Relaxed structures: Fm-3m Ag(100) on Fd-3m MgIn2S4(100)

13 cells of Ag(100) on 2 of MgIn2S4(100), with [05-1] along [001]; the film is strained by +3.4% and +3.4% in the plane and −4.8% along its normal. The learned potential PET-MAD placed the film on the substrate, for up to three pairs of terminations. DFT then relaxed up to 6 Å on each side of the interface, with the rest of the substrate held and the rest of the film rigid, and the same atoms of each slab alone.

The interface (Ag78In28Mg14S56), relaxed in r2SCAN+rVV10:
176
Lattice="7.6116 7.6116 0 -7.6116 7.6116 0 0 0 44.8" pbc="T T F"
S -1.969 8.127 7.105
S 5.643 8.127 7.105
S 2.024 3.241 7.553
S 2.024 10.852 7.553
In -3.771 9.385 7.877
In 3.841 9.384 7.877
Mg -1.042 7.675 9.243
Mg 6.57 7.675 9.243
In 1.961 3.844 9.994
S -3.677 5.583 9.995
S 3.935 5.583 9.995
In 1.961 11.455 9.994
S -0.015 5.63 10.25
S -0.015 13.241 10.25
S -0.105 2.088 10.357
S -3.714 9.556 10.412
S 3.897 9.556 10.412
S -0.105 9.7 10.357
In -1.958 3.881 10.609
In -1.958 11.492 10.609
Mg -3.769 7.392 11.651
Mg 3.842 7.392 11.651
S 1.859 3.845 12.739
S 1.859 11.456 12.739
In 0.074 1.936 12.941
In 0.106 5.737 12.934
In 0.074 9.547 12.941
In 0.106 13.349 12.934
S -5.771 7.635 13.021
S -1.729 7.595 13.016
S 1.84 7.635 13.021
S 5.882 7.595 13.016
S -1.71 3.853 13.085
S -1.71 11.465 13.085
Mg -3.806 3.806 14.292
Mg 3.806 3.806 14.292
S 0 1.8 15.565
S 0 5.811 15.565
In -5.709 7.612 15.637
In -1.903 7.612 15.637
In 1.903 7.612 15.637
In 5.709 7.612 15.637
S 0 9.412 15.565
S 0 13.423 15.565
S -3.806 5.812 15.71
S 3.806 5.811 15.71
S -3.806 9.412 15.71
S 3.806 9.412 15.71
Mg 0 3.806 16.983
Mg 0 11.417 16.983
In -3.806 5.709 18.328
In 3.806 5.709 18.328
S -5.606 7.612 18.256
S -2.006 7.612 18.256
S 2.006 7.612 18.256
S 5.606 7.612 18.256
In -3.806 9.514 18.328
In 3.806 9.514 18.328
S -2.006 3.806 18.401
S 2.006 3.806 18.401
S -2.006 11.417 18.401
S 2.006 11.417 18.401
Mg 0 0 19.674
Mg 0 7.612 19.674
S 3.808 5.59 20.926
S -3.808 9.687 20.94
S -0.001 9.685 20.927
S -0.008 2.031 21
In -1.915 3.843 21.045
In 1.886 3.829 21.031
S -3.806 5.632 20.952
S 3.833 9.654 20.957
In -1.862 11.508 21.008
In 1.89 11.503 21.035
S -0.018 5.62 21.14
S 0.017 13.322 21.221
Mg 4.042 7.572 22.238
Mg -3.904 7.68 22.306
In 0.021 9.477 23.445
In -0.034 1.813 23.522
S 1.952 7.713 23.553
S 1.831 11.324 23.622
S -1.706 11.465 23.61
S -1.829 3.731 23.715
S 1.695 3.791 23.673
S -1.853 7.71 23.697
In -0.114 5.766 23.764
S -5.762 7.69 23.961
S 5.737 7.753 24.029
In 0.069 13.38 23.987
Mg 3.789 9.945 24.36
Mg 3.83 3.891 24.873
In 2.75 6.539 25.805
In -3.595 7.186 25.791
S 0.15 6.401 26.215
S -3.275 9.764 26.422
S 3.05 9.252 26.548
S 0.281 12.885 26.48
Ag -5.341 6.283 27.949
Ag 3.395 4.601 28.015
Ag -2.475 5.699 28.025
Ag 1.613 10.984 27.96
Ag -1.316 11.527 28
Ag 0.437 4.904 28.139
Ag 6.912 6.978 28.063
Ag 1.012 8.1 28.103
Ag -4.999 9.274 28.141
Ag 4.69 10.419 28.104
Ag -0.151 2.159 28.199
Ag 4.081 7.434 28.172
Ag -1.767 8.642 28.163
Ag -1.339 3.968 30.045
Ag -4.237 4.529 29.965
Ag 5.192 5.673 29.992
Ag 2.214 6.281 29.989
Ag -0.701 6.864 30.006
Ag -3.649 7.45 29.958
Ag -6.529 7.984 30.021
Ag 2.792 9.246 30.031
Ag -0.084 9.852 30.022
Ag -3.036 10.431 30.007
Ag 0.501 12.704 29.989
Ag 1.665 3.392 30.069
Ag 5.753 8.601 30.066
Ag 0.459 5.124 31.934
Ag -2.471 5.723 31.935
Ag -5.369 6.276 31.935
Ag 3.975 7.448 31.922
Ag 1.056 8.041 31.927
Ag -1.877 8.631 31.904
Ag -4.784 9.211 31.915
Ag 4.568 10.386 31.934
Ag 1.655 10.984 31.947
Ag -1.275 11.562 31.935
Ag -0.679 14.465 31.935
Ag -0.105 2.187 31.951
Ag 3.415 4.546 31.95
Ag 1.647 3.361 33.848
Ag -1.281 3.947 33.848
Ag -4.208 4.532 33.848
Ag 5.16 5.703 33.848
Ag 2.232 6.289 33.848
Ag -0.695 6.874 33.848
Ag -3.623 7.46 33.848
Ag -6.55 8.045 33.848
Ag 5.745 8.631 33.848
Ag 2.818 9.216 33.848
Ag -0.11 9.802 33.848
Ag -3.037 10.387 33.848
Ag 0.476 12.729 33.848
Ag -0.111 2.188 35.8
Ag 3.402 4.53 35.8
Ag 0.475 5.115 35.8
Ag -2.453 5.701 35.8
Ag -5.38 6.286 35.8
Ag 3.988 7.457 35.8
Ag 1.06 8.043 35.8
Ag -1.867 8.628 35.8
Ag -4.795 9.214 35.8
Ag 4.573 10.385 35.8
Ag 1.646 10.97 35.8
Ag -1.282 11.556 35.8
Ag -0.696 14.483 35.8
Ag 1.648 3.357 37.702
Ag -1.28 3.942 37.702
Ag -4.207 4.528 37.702
Ag 5.161 5.699 37.702
Ag 2.233 6.284 37.702
Ag -0.694 6.87 37.702
Ag -3.622 7.455 37.702
Ag -6.549 8.041 37.702
Ag 5.746 8.626 37.702
Ag 2.819 9.212 37.702
Ag -0.109 9.797 37.702
Ag -3.036 10.383 37.702
Ag 0.477 12.725 37.702

The strained slab of Fm-3m Ag(100) alone (Ag78), relaxed in r2SCAN+rVV10:
78
Lattice="7.6116 7.6116 0 -7.6116 7.6116 0 0 0 23.04" pbc="T T F"
Ag -0.092 2.187 6.761
Ag 3.421 4.529 6.761
Ag 0.494 5.114 6.761
Ag -2.434 5.7 6.761
Ag -5.361 6.285 6.761
Ag 4.007 7.456 6.761
Ag 1.079 8.042 6.761
Ag -1.848 8.627 6.761
Ag -4.776 9.213 6.761
Ag 4.592 10.384 6.761
Ag 1.665 10.969 6.761
Ag -1.263 11.555 6.761
Ag -0.677 14.482 6.761
Ag 1.665 3.357 8.644
Ag -1.262 3.943 8.644
Ag -4.19 4.529 8.644
Ag 5.178 5.699 8.644
Ag 2.251 6.285 8.644
Ag -0.677 6.87 8.644
Ag -3.604 7.456 8.644
Ag -6.532 8.042 8.644
Ag 5.764 8.627 8.644
Ag 2.836 9.213 8.644
Ag -0.091 9.798 8.644
Ag -3.019 10.383 8.644
Ag 0.494 12.726 8.644
Ag -0.091 2.186 10.566
Ag 3.422 4.528 10.566
Ag 0.495 5.114 10.566
Ag -2.433 5.699 10.566
Ag -5.36 6.285 10.566
Ag 4.008 7.456 10.566
Ag 1.08 8.041 10.566
Ag -1.847 8.627 10.566
Ag -4.775 9.212 10.566
Ag 4.593 10.383 10.566
Ag 1.666 10.969 10.566
Ag -1.262 11.554 10.566
Ag -0.676 14.482 10.566
Ag 1.666 3.357 12.487
Ag -1.261 3.942 12.487
Ag -4.189 4.528 12.487
Ag 5.179 5.699 12.487
Ag 2.252 6.284 12.487
Ag -0.676 6.87 12.487
Ag -3.603 7.455 12.487
Ag -6.531 8.041 12.487
Ag 5.765 8.627 12.487
Ag 2.837 9.212 12.487
Ag -0.09 9.797 12.487
Ag -3.018 10.383 12.487
Ag 0.495 12.725 12.487
Ag -0.091 2.184 14.44
Ag 3.422 4.526 14.44
Ag 0.494 5.111 14.44
Ag -2.433 5.697 14.44
Ag -5.361 6.282 14.44
Ag 4.007 7.453 14.44
Ag 1.08 8.039 14.44
Ag -1.848 8.624 14.44
Ag -4.775 9.21 14.44
Ag 4.593 10.381 14.44
Ag 1.665 10.966 14.44
Ag -1.262 11.552 14.44
Ag -0.677 14.479 14.44
Ag 1.667 3.353 16.341
Ag -1.26 3.938 16.341
Ag -4.188 4.524 16.341
Ag 5.18 5.694 16.341
Ag 2.253 6.28 16.341
Ag -0.675 6.866 16.341
Ag -3.602 7.451 16.341
Ag -6.53 8.037 16.341
Ag 5.766 8.622 16.341
Ag 2.838 9.207 16.341
Ag -0.089 9.793 16.341
Ag -3.017 10.379 16.341
Ag 0.496 12.721 16.341
